Relaxed structures from a DFT study of a free-standing 1.79 nm thick (100) film of Al (Fm-3m); 9 atomic layers

They can include metastable forms, forms that only their symmetry keeps from distorting, and reference structures, such as a clean host or a free molecule. Many lattices were held, and may come from another functional.

A film (9 Al atoms), relaxed in PBEsol:
9
Lattice="2.8202 0 0 0 2.8202 0 0 0 31" pbc="T T F"
Al 0 0 7.367
Al 1.41 1.41 9.417
Al 0 0 11.46
Al 1.41 1.41 13.496
Al 0 0 15.5
Al 1.41 1.41 17.504
Al 0 0 19.54
Al 1.41 1.41 21.583
Al 0 0 23.633

A film (9 Al atoms), relaxed in r2SCAN:
9
Lattice="2.8202 0 0 0 2.8202 0 0 0 31" pbc="T T F"
Al 0 0 7.503
Al 1.41 1.41 9.522
Al 0 0 11.527
Al 1.41 1.41 13.518
Al 0 0 15.5
Al 1.41 1.41 17.482
Al 0 0 19.473
Al 1.41 1.41 21.478
Al 0 0 23.497
